Relaxed crystal structures

CuAsSe (Pbcn), relaxed in r2SCAN+rVV10:
{"group": "Pbcn", "cell": {"a": 11.736, "b": 6.748, "c": 19.163}, "sites": [["Cu", "8d", 0.1674, 0.1851, 0.1394], ["Cu", "8d", 0.1687, 0.4757, 0.3053], ["Cu", "8d", 0.1702, 0.1421, 0.4711], ["As", "8d", 0.0155, 0.0024, 0.684], ["As", "8d", 0.0166, 0.3511, 0.854], ["As", "8d", 0.0173, 0.3224, 0.5168], ["Se", "8d", 0.1658, 0.1433, 0.3469], ["Se", "8d", 0.1663, 0.4812, 0.6813], ["Se", "8d", 0.1666, 0.1876, 0.0152]]}

BaSc2Hf4Se12 (P-31m), relaxed in r2SCAN+rVV10:
{"group": "P-31m", "cell": {"a": 6.58, "c": 14}, "sites": [["Ba", "1a", 0, 0, 0], ["Sc", "2e", 0, 0, 0.2844], ["Hf", "4h", "1/3", "2/3", 0.283], ["Se", "6k", 0.3393, 0, 0.1688], ["Se", "6k", 0.6611, 0, 0.3892]]}

CaSc2Se4 (R-3m), relaxed in r2SCAN+rVV10:
{"group": "R-3m", "cell": {"a": 3.943, "c": 38.328}, "sites": [["Ca", "3a", 0, 0, 0], ["Sc", "6c", 0, 0, 0.4252], ["Se", "6c", 0, 0, 0.2868], ["Se", "6c", 0, 0, 0.1255]]}

CaAl2Se4 (P-3m1), relaxed in r2SCAN+rVV10:
{"group": "P-3m1", "cell": {"a": 3.954, "c": 13.258}, "sites": [["Ca", "1a", 0, 0, 0], ["Al", "2d", "1/3", "2/3", 0.2985], ["Se", "2d", "1/3", "2/3", 0.127], ["Se", "2d", "1/3", "2/3", 0.6252]]}

MgAl2Se4 (R-3m), relaxed in r2SCANh:
{"group": "R-3m", "cell": {"a": 3.883, "c": 39.48}, "sites": [["Mg", "3a", 0, 0, 0], ["Al", "6c", 0, 0, 0.2391], ["Se", "6c", 0, 0, 0.2969], ["Se", "6c", 0, 0, 0.1207]]}

Mg2Al2Se5 (C2), relaxed in r2SCAN+rVV10:
{"group": "C2", "cell": {"a": 5.759, "b": 27.161, "c": 5.85, "beta": 90.08}, "sites": [["Mg", "2a", 0, -0.0041, 0], ["Mg", "2b", 0, 0.5, 0.5], ["Mg", "2a", 0, 0.1931, 0], ["Mg", "2b", 0, 0.8849, 0.5], ["Al", "2b", 0, 0.0948, 0.5], ["Al", "2b", 0, 0.6924, 0.5], ["Al", "2a", 0, 0.789, 0], ["Al", "2a", 0, 0.3868, 0], ["Se", "4c", 0.244, 0.0507, 0.2458], ["Se", "4c", 0.2612, 0.1419, 0.7373], ["Se", "4c", 0.2632, 0.2458, 0.2656], ["Se", "4c", 0.2324, 0.3349, 0.7635], ["Se", "4c", 0.2329, 0.4385, 0.2433]]}

Mg2Al2Se5 (R-3m), relaxed in r2SCAN+rVV10:
{"group": "R-3m", "cell": {"a": 3.873, "c": 48.105}, "sites": [["Mg", "6c", 0, 0, 0.3664], ["Al", "6c", 0, 0, 0.2234], ["Se", "3a", 0, 0, 0], ["Se", "6c", 0, 0, 0.2709], ["Se", "6c", 0, 0, 0.1318]]}
